Relaxed structures from a DFT study of Be on Ga's site at the Ga core of the 30° Shockley partial in GaAs (F-43m)

They can include metastable forms and reference structures, such as a clean host or a free molecule. Learned potentials proposed many of the starting structures, and made any amorphous part.

The defect in the dipole's cell (As288BeGa287, charge -1), relaxed in r2SCAN:
576
Lattice="21.4436 -19.6645 0.9696 20.3312 19.6645 -0.8532 0 0 16.0337" pbc="T T T"
As 12.492 9.401 -0.363
Ga 28.732 10.233 -0.276
As 17.192 6.13 -0.188
Ga 19.51 6.942 -0.151
Ga 26.458 6.951 -0.197
As 19.488 9.397 -0.165
As 26.431 9.398 -0.202
Ga 14.824 10.212 -0.238
Ga 21.805 10.214 -0.155
As 14.849 12.677 -0.213
As 21.918 2.854 -0.067
Ga 17.248 3.674 -0.122
Ga 24.217 3.676 -0.089
As 24.155 6.127 -0.145
As 21.811 12.668 -0.122
Ga 17.181 13.488 -0.136
Ga 24.125 13.492 -0.144
As 17.237 15.946 -0.051
As 24.156 15.943 -0.07
Ga 15.156 0.39 0.039
Ga 19.572 16.776 -0.019
As 12.893 -0.439 0.065
Ga 22.048 0.402 0.056
Ga 12.954 -2.893 0.264
Ga 26.877 -2.856 0.252
As 29.295 -6.94 0.402
As 31.64 -3.591 0.399
Ga 10.732 -6.251 0.471
Ga 31.619 -6.076 0.496
As 10.718 -3.847 0.473
As 8.402 -7.001 0.608
Ga 6.131 -2.873 0.74
Ga 33.989 -2.803 0.82
As 6.209 -0.411 0.93
Ga 3.952 0.418 0.974
As 41.175 -0.424 1.11
As 34.105 -0.343 1.145
Ga 38.893 0.415 1.162
As 4.225 2.873 1.209
Ga 6.594 3.662 1.288
As 6.641 6.13 1.376
Ga 34.488 3.76 1.465
As 34.532 6.193 1.521
Ga 8.986 6.918 1.549
Be 32.216 0.682 1.598
Ga 11.326 10.244 1.614
As 11.415 2.791 1.674
As 32.235 2.871 1.657
As 13.685 6.12 1.716
Ga 29.92 6.989 1.684
As 29.902 9.427 1.704
Ga 13.728 3.655 1.787
Ga 27.669 3.697 1.842
As 27.625 6.146 1.8
Ga 16.009 6.94 1.801
As 15.998 9.4 1.779
As 22.962 9.393 1.845
Ga 18.322 10.213 1.835
Ga 25.272 10.212 1.81
As 25.268 12.658 1.842
As 9.512 -0.613 1.943
As 18.434 2.856 1.904
As 25.384 2.856 1.92
Ga 20.741 3.673 1.921
As 20.679 6.126 1.862
Ga 22.989 6.943 1.856
As 18.338 12.67 1.868
Ga 20.66 13.489 1.892
Ga 11.701 0.356 2.048
Ga 25.55 0.405 2.034
As 20.708 15.944 1.972
Ga 23.029 16.778 1.958
As 16.294 -0.419 2.077
As 23.247 -0.417 2.063
As 30.312 -0.325 2.063
Ga 18.581 0.404 2.051
As 18.727 -16.786 2.198
Ga 21.046 -15.956 2.174
As 21.111 -13.499 2.249
As 21.054 -3.683 2.19
Ga 16.404 -2.87 2.201
Ga 23.365 -2.869 2.197
Ga 16.507 -12.665 2.3
Ga 23.435 -12.682 2.264
As 16.508 -10.218 2.327
As 23.458 -10.223 2.29
Ga 18.818 -9.402 2.286
Ga 25.785 -9.409 2.337
As 18.797 -6.951 2.269
As 25.784 -6.946 2.31
Ga 14.16 -6.15 2.335
Ga 21.108 -6.136 2.256
As 14.113 -3.702 2.273
As 28.089 -3.655 2.292
Ga 30.411 -2.781 2.332
Ga 28.112 -6.122 2.38
As 30.449 -10.265 2.481
Ga 11.885 -9.439 2.454
As 11.872 -7.007 2.476
As 32.787 -6.939 2.535
Ga 9.555 -2.963 2.46
Ga 7.243 -6.188 2.629
Ga 35.124 -6.146 2.744
As 7.254 -3.754 2.695
As 35.166 -3.678 2.818
Ga 37.521 -2.883 2.924
Ga 7.531 0.381 2.928
As 2.813 -0.422 2.969
Ga 0.536 0.418 3.024
As 37.675 -0.417 3.129
Ga 35.394 0.456 3.13
As 7.788 2.828 3.297
As 35.61 2.9 3.436
Ga 33.387 6.991 3.547
Ga 10.166 3.581 3.602
Ga 31.071 3.764 3.625
As 10.163 6.071 3.586
As 12.493 9.403 3.646
As 31.077 6.196 3.674
Ga 12.49 6.924 3.693
Ga 28.741 10.231 3.723
As 14.932 2.845 3.833
As 17.19 6.126 3.821
Ga 26.459 6.957 3.808
As 19.489 9.396 3.842
As 26.434 9.404 3.804
Ga 14.822 10.221 3.769
As 14.841 12.69 3.792
As 21.917 2.854 3.936
As 28.816 2.893 3.86
Ga 17.247 3.669 3.887
Ga 24.214 3.678 3.914
As 24.157 6.129 3.86
Ga 19.508 6.94 3.858
Ga 21.806 10.214 3.853
As 21.816 12.668 3.885
Ga 17.175 13.492 3.871
Ga 24.131 13.492 3.862
As 24.171 15.945 3.935
Ga 22.061 0.403 4.045
Ga 28.988 0.45 3.97
As 17.226 15.952 3.954
Ga 19.56 16.778 3.987
As 12.808 -0.443 4.11
As 19.768 -0.416 4.059
As 26.709 -0.417 4.07
Ga 15.097 0.394 4.059
As 22.183 -16.785 4.169
Ga 17.593 -15.951 4.219
Ga 24.521 -15.961 4.187
As 17.577 -3.689 4.207
As 24.549 -3.684 4.224
Ga 19.877 -2.868 4.18
As 17.643 -13.496 4.291
As 24.587 -13.502 4.269
Ga 19.959 -12.678 4.26
Ga 26.925 -12.699 4.338
As 19.973 -10.223 4.288
Ga 15.351 -9.407 4.342
Ga 22.291 -9.408 4.289
As 15.328 -6.962 4.329
As 22.277 -6.952 4.269
Ga 17.632 -6.139 4.272
Ga 24.597 -6.141 4.297
Ga 12.945 -2.891 4.276
Ga 26.87 -2.869 4.258
As 13.049 -10.242 4.433
As 26.952 -10.232 4.355
As 29.293 -6.944 4.413
As 31.636 -3.608 4.415
Ga 29.285 -9.422 4.46
Ga 10.701 -6.169 4.481
Ga 31.622 -6.095 4.509
As 10.665 -3.727 4.487
As 8.398 -6.994 4.612
Ga 6.161 -2.897 4.742
Ga 33.994 -2.879 4.832
As 6.307 -0.435 4.896
Ga 4.025 0.411 4.962
As 41.119 -0.419 5.114
As 34.263 -0.415 5.166
Ga 38.827 0.421 5.166
As 4.24 2.87 5.211
Ga 6.602 3.666 5.289
As 6.645 6.133 5.379
Ga 34.536 3.77 5.482
As 34.535 6.202 5.539
Ga 32.193 0.664 5.645
Ga 8.99 6.916 5.557
Ga 11.326 10.241 5.625
As 11.396 2.793 5.681
As 32.211 3.045 5.677
As 13.681 6.113 5.726
Ga 29.912 6.99 5.697
As 29.899 9.428 5.709
Ga 13.722 3.645 5.8
As 27.617 6.15 5.809
Ga 16.006 6.936 5.808
As 15.996 9.399 5.783
Ga 18.322 10.211 5.841
Ga 25.271 10.209 5.819
As 18.438 2.855 5.912
As 25.371 2.858 5.928
Ga 20.744 3.672 5.929
Ga 27.651 3.705 5.861
As 20.681 6.125 5.869
Ga 22.991 6.941 5.864
As 22.962 9.391 5.853
As 18.339 12.669 5.87
As 25.266 12.655 5.853
Ga 20.662 13.49 5.895
Ga 18.595 0.404 6.043
Ga 25.507 0.407 6.045
As 20.711 15.945 5.971
Ga 23.033 16.781 5.958
As 16.31 -0.421 6.06
As 23.217 -0.421 6.069
As 30.112 -0.415 6.066
Ga 11.593 0.358 6.089
As 18.712 -16.785 6.21
Ga 21.037 -15.958 6.183
As 21.047 -3.686 6.199
Ga 16.407 -2.873 6.201
Ga 23.357 -2.873 6.205
As 21.104 -13.502 6.258
Ga 16.512 -12.659 6.313
Ga 23.429 -12.684 6.273
As 16.508 -10.214 6.339
As 23.453 -10.226 6.298
Ga 18.818 -9.401 6.296
Ga 25.78 -9.418 6.347
As 18.794 -6.951 6.279
As 25.774 -6.956 6.32
Ga 14.163 -6.153 6.337
Ga 21.105 -6.138 6.265
As 14.117 -3.706 6.274
As 28.066 -3.676 6.308
Ga 11.884 -9.441 6.445
As 11.873 -7.01 6.448
Ga 28.101 -6.141 6.393
Ga 30.403 -2.867 6.371
As 30.449 -10.267 6.491
As 32.787 -6.943 6.552
Ga 7.24 -6.195 6.641
Ga 9.54 -2.972 6.555
As 7.241 -3.762 6.723
Ga 35.123 -6.148 6.763
As 35.161 -3.68 6.856
Ga 37.517 -2.883 6.938
As 2.83 -0.418 6.941
As 9.573 -0.606 7.015
Ga 0.549 0.418 6.996
Ga 7.395 0.393 6.959
As 37.661 -0.418 7.162
Ga 35.377 0.459 7.282
As 7.764 2.83 7.306
As 35.598 2.908 7.476
Ga 10.156 3.571 7.618
As 10.157 6.064 7.598
Ga 33.379 7 7.57
Ga 31.044 3.781 7.734
As 31.064 6.213 7.693
Ga 12.486 6.92 7.702
As 12.493 9.398 7.655
Ga 28.733 10.231 7.729
As 14.942 2.842 7.841
As 17.193 6.129 7.828
Ga 26.456 6.952 7.824
As 26.431 9.398 7.814
Ga 14.824 10.213 7.776
As 14.849 12.678 7.799
As 21.915 2.852 7.948
As 28.793 2.891 7.869
Ga 17.25 3.673 7.894
Ga 24.213 3.675 7.931
As 24.154 6.126 7.87
Ga 19.511 6.941 7.866
As 19.489 9.397 7.85
Ga 21.806 10.214 7.861
As 21.811 12.668 7.893
Ga 17.183 13.487 7.876
Ga 24.125 13.491 7.871
As 24.156 15.943 7.944
Ga 28.915 0.451 8.03
As 17.239 15.944 7.955
Ga 19.573 16.776 7.99
As 12.897 -0.439 8.083
As 19.751 -0.417 8.072
As 26.651 -0.422 8.07
Ga 15.161 0.39 8.056
Ga 22.046 0.401 8.061
As 22.187 -16.786 8.171
Ga 17.585 -15.951 8.235
Ga 24.526 -15.964 8.189
As 17.569 -3.686 8.217
As 24.536 -3.692 8.232
Ga 19.871 -2.868 8.19
As 17.64 -13.497 8.304
As 24.588 -13.505 8.273
Ga 19.956 -12.681 8.271
Ga 26.927 -12.704 8.346
As 19.971 -10.226 8.297
Ga 22.289 -9.412 8.299
As 15.321 -6.958 8.34
As 22.272 -6.957 8.278
Ga 17.626 -6.137 8.282
Ga 24.59 -6.147 8.307
Ga 12.955 -2.893 8.28
Ga 26.851 -2.872 8.274
As 13.039 -10.226 8.443
As 26.951 -10.237 8.364
Ga 15.346 -9.405 8.353
As 29.291 -6.947 8.425
As 31.643 -3.608 8.447
Ga 29.284 -9.424 8.47
Ga 10.733 -6.253 8.486
Ga 31.621 -6.094 8.523
As 10.719 -3.848 8.489
As 8.402 -7.003 8.617
Ga 6.131 -2.875 8.755
Ga 34 -2.81 8.865
As 6.208 -0.412 8.944
Ga 3.95 0.418 8.985
As 41.174 -0.423 9.105
Ga 38.894 0.418 9.155
As 4.225 2.873 9.224
As 34.136 -0.359 9.252
Ga 6.595 3.661 9.304
As 6.641 6.129 9.393
Ga 34.486 3.761 9.521
As 34.531 6.196 9.552
Ga 8.986 6.916 9.566
Ga 11.327 10.241 9.634
As 11.416 2.79 9.691
As 32.187 3.004 9.706
As 13.686 6.119 9.733
Ga 29.9 7.019 9.709
As 29.894 9.449 9.719
Ga 13.729 3.654 9.804
As 27.619 6.145 9.822
Ga 16.01 6.939 9.816
As 15.998 9.4 9.794
Ga 25.273 10.212 9.829
As 18.436 2.855 9.922
As 25.376 2.858 9.944
Ga 20.744 3.671 9.941
Ga 27.665 3.694 9.9
As 20.681 6.125 9.879
Ga 22.991 6.941 9.876
As 22.963 9.392 9.862
Ga 18.323 10.213 9.851
As 18.338 12.67 9.883
As 25.267 12.658 9.859
Ga 20.66 13.49 9.907
As 9.512 -0.613 9.965
As 30.033 -0.412 10.026
As 20.707 15.945 9.985
Ga 23.028 16.778 9.972
As 16.299 -0.418 10.095
As 23.212 -0.422 10.083
Ga 11.703 0.355 10.064
Ga 18.589 0.404 10.07
Ga 25.498 0.407 10.067
As 18.723 -16.787 10.214
Ga 21.043 -15.959 10.187
As 21.045 -3.687 10.207
Ga 16.406 -2.869 10.218
Ga 23.353 -2.874 10.217
As 21.108 -13.503 10.265
Ga 16.505 -12.661 10.324
Ga 23.432 -12.688 10.28
As 16.507 -10.215 10.346
As 23.451 -10.23 10.307
Ga 18.817 -9.403 10.304
As 18.793 -6.952 10.286
As 25.767 -6.962 10.328
Ga 21.103 -6.139 10.274
As 14.115 -3.7 10.29
As 28.046 -3.687 10.316
Ga 25.777 -9.421 10.355
Ga 14.161 -6.148 10.352
Ga 28.091 -6.146 10.402
Ga 30.362 -2.833 10.363
Ga 32.161 0.662 10.4
As 30.449 -10.267 10.499
Ga 11.885 -9.434 10.474
As 11.872 -7.003 10.492
Ga 9.555 -2.966 10.476
As 32.792 -6.944 10.559
Ga 7.243 -6.192 10.643
As 7.253 -3.757 10.711
Ga 35.132 -6.155 10.763
As 35.188 -3.694 10.844
Ga 37.543 -2.891 10.941
Ga 7.527 0.379 10.945
As 2.812 -0.421 10.979
Ga 0.535 0.419 11.031
As 37.773 -0.436 11.146
Ga 35.499 0.377 11.22
As 7.786 2.827 11.314
As 35.617 2.86 11.463
Ga 10.165 3.58 11.618
As 10.162 6.07 11.603
Ga 33.382 7.004 11.577
Ga 31.082 3.858 11.725
As 31.054 6.269 11.705
Ga 12.49 6.922 11.711
As 12.495 9.401 11.665
Ga 28.738 10.236 11.748
As 14.933 2.845 11.85
As 17.191 6.126 11.838
Ga 26.461 6.958 11.833
As 26.434 9.405 11.824
Ga 14.825 10.217 11.787
As 14.846 12.682 11.812
As 28.844 2.867 11.88
Ga 17.248 3.669 11.905
Ga 24.217 3.675 11.943
As 24.159 6.128 11.881
Ga 19.509 6.94 11.875
As 19.489 9.396 11.859
Ga 21.806 10.215 11.87
As 21.814 12.669 11.902
Ga 17.179 13.487 11.89
Ga 24.13 13.493 11.879
As 21.919 2.854 11.959
As 17.235 15.943 11.976
As 24.169 15.947 11.952
Ga 19.566 16.776 12.006
As 12.81 -0.442 12.127
As 19.77 -0.415 12.085
As 26.638 -0.422 12.1
Ga 15.101 0.394 12.076
Ga 22.063 0.403 12.081
Ga 28.916 0.39 12.053
As 22.183 -16.785 12.183
Ga 17.58 -15.957 12.237
Ga 24.521 -15.962 12.202
As 17.578 -3.687 12.225
As 24.533 -3.693 12.244
Ga 19.877 -2.867 12.201
As 17.645 -13.501 12.309
As 24.588 -13.503 12.286
Ga 19.958 -12.682 12.278
As 19.971 -10.226 12.305
Ga 22.288 -9.412 12.307
As 15.33 -6.956 12.347
As 22.27 -6.957 12.287
Ga 17.633 -6.136 12.291
Ga 24.588 -6.148 12.317
Ga 12.945 -2.89 12.293
Ga 26.847 -2.869 12.286
Ga 26.925 -12.698 12.355
As 26.953 -10.232 12.372
Ga 15.353 -9.4 12.361
As 29.298 -6.941 12.429
As 31.656 -3.588 12.427
As 13.053 -10.23 12.452
Ga 29.287 -9.419 12.478
Ga 10.701 -6.167 12.498
Ga 31.626 -6.075 12.522
As 10.665 -3.724 12.504
As 8.397 -6.99 12.631
Ga 6.159 -2.899 12.759
Ga 34.039 -2.849 12.853
As 6.302 -0.436 12.913
Ga 32.258 0.654 12.894
Ga 4.018 0.41 12.979
As 41.154 -0.424 13.137
As 34.385 -0.432 13.247
Ga 38.875 0.418 13.195
As 4.238 2.87 13.228
Ga 6.601 3.666 13.305
As 6.645 6.133 13.396
Ga 34.517 3.759 13.489
As 34.543 6.196 13.552
Ga 8.99 6.917 13.574
Ga 11.326 10.247 13.64
As 11.395 2.793 13.698
As 32.235 2.98 13.665
As 13.681 6.112 13.743
Ga 29.907 7.01 13.738
As 29.897 9.443 13.741
Ga 13.721 3.644 13.817
As 27.622 6.143 13.83
Ga 16.006 6.936 13.825
As 15.997 9.397 13.803
Ga 25.271 10.211 13.838
As 18.438 2.857 13.931
Ga 20.744 3.673 13.949
Ga 27.677 3.689 13.868
As 20.681 6.126 13.888
Ga 22.991 6.942 13.883
As 22.962 9.393 13.871
Ga 18.322 10.211 13.86
As 18.34 12.668 13.892
As 25.265 12.657 13.871
Ga 20.662 13.49 13.915
As 30.261 -0.344 14.016
As 25.386 2.858 13.953
As 20.711 15.945 13.993
Ga 23.032 16.781 13.979
As 16.31 -0.42 14.079
As 23.227 -0.418 14.111
Ga 11.591 0.359 14.104
Ga 18.594 0.406 14.066
Ga 25.522 0.407 14.102
As 18.719 -16.785 14.224
Ga 21.039 -15.957 14.199
As 21.049 -3.684 14.22
Ga 16.407 -2.871 14.22
Ga 23.358 -2.87 14.229
As 21.108 -13.5 14.274
Ga 16.512 -12.658 14.327
Ga 23.432 -12.682 14.29
As 23.456 -10.223 14.315
Ga 18.82 -9.399 14.314
As 25.779 -6.951 14.335
As 18.796 -6.949 14.298
Ga 21.106 -6.136 14.285
As 14.118 -3.703 14.292
As 28.079 -3.661 14.315
Ga 30.402 -2.785 14.348
As 16.511 -10.212 14.355
Ga 25.783 -9.412 14.364
Ga 14.164 -6.15 14.355
Ga 28.106 -6.125 14.404
As 30.45 -10.266 14.508
Ga 11.883 -9.434 14.464
As 11.873 -7.004 14.466
As 32.788 -6.937 14.564
Ga 9.539 -2.971 14.572
Ga 7.24 -6.194 14.662
As 7.24 -3.761 14.742
Ga 35.128 -6.153 14.782
As 35.176 -3.692 14.874
Ga 37.528 -2.884 14.958
As 9.57 -0.605 15.028
As 2.833 -0.418 14.966
Ga 0.554 0.418 15.029
Ga 7.393 0.394 14.976
As 37.722 -0.424 15.191
Ga 35.449 0.442 15.286
As 7.763 2.83 15.323
As 35.616 2.9 15.474
Ga 10.155 3.572 15.635
As 10.157 6.065 15.614
Ga 33.382 7.003 15.572
Ga 31.106 3.737 15.716
As 31.084 6.182 15.704
Ga 12.485 6.921 15.718
As 14.94 2.842 15.858
As 28.836 2.886 15.879
Ga 29.081 0.446 16.038
As 19.752 -0.415 16.096
As 26.766 -0.404 16.096
As 22.187 -16.785 16.19
Ga 24.526 -15.962 16.208
Ga 17.59 -15.949 16.248
As 17.571 -3.685 16.235
As 24.556 -3.679 16.25
Ga 19.872 -2.866 16.21
As 17.648 -13.495 16.317
As 24.59 -13.503 16.291
Ga 19.961 -12.677 16.287
As 19.977 -10.221 16.314
Ga 22.294 -9.405 16.316
As 22.281 -6.949 16.295
Ga 17.627 -6.135 16.299
Ga 24.601 -6.136 16.323
Ga 26.928 -12.701 16.363
As 26.953 -10.233 16.38
Ga 15.347 -9.404 16.368
As 15.323 -6.957 16.357
As 13.041 -10.224 16.457
Ga 29.286 -9.417 16.485
